Relaxed structures: Fm-3m TiN(100) on I41/amd WB(001)

1 cell of TiN(100) on 1 of WB(001), with [01-1] along [010]; the film is strained by +4.4% and +4.4% in the plane and −1.6% along its normal. The learned potential PET-MAD placed the film on the substrate, for up to three pairs of terminations. DFT then relaxed up to 6 Å on each side of the interface, with the rest of the substrate held and the rest of the film rigid, and the same atoms of each slab alone.

The interface (6 B, 6 N, 6 Ti and 6 W atoms), relaxed in r2SCAN+rVV10:
24
Lattice="3.1234 0 0 0 3.1234 0 0 0 38.4" pbc="T T F"
B 1.561 3.122 7.42
W 3.123 1.559 7.906
W 1.561 3.121 9.725
B 3.121 1.56 10.358
B 1.561 1.56 11.444
W 3.121 3.122 12.141
W 1.56 1.561 13.906
B 3.122 3.122 14.618
B 3.122 1.56 15.667
W 1.56 3.122 16.332
W 3.121 1.56 18.427
B 1.56 3.122 18.449
N 3.121 1.56 20.547
Ti 1.559 3.121 20.627
Ti 3.121 1.56 22.688
N 1.56 3.122 22.656
N 3.122 1.56 24.746
Ti 1.56 3.122 24.726
Ti 3.119 1.56 26.817
N 1.562 3.121 26.798
N 0 1.559 28.895
Ti 1.56 3.12 28.875
Ti 0 1.558 30.836
N 1.564 3.122 30.981

The strained slab of Fm-3m TiN(100) alone (6 N and 6 Ti atoms), relaxed in r2SCAN+rVV10:
12
Lattice="3.1234 0 0 0 3.1234 0 0 0 24" pbc="T T F"
N 3.12 1.561 6.806
Ti 1.558 3.122 6.948
Ti 3.12 1.561 8.932
N 1.558 3.123 8.881
Ti 1.558 0 10.966
N 3.12 1.561 10.993
N 1.56 0 13.028
Ti 3.118 1.562 13.047
N 3.122 1.561 15.125
Ti 1.559 3.122 15.105
Ti 3.122 1.56 17.066
N 1.563 0 17.211
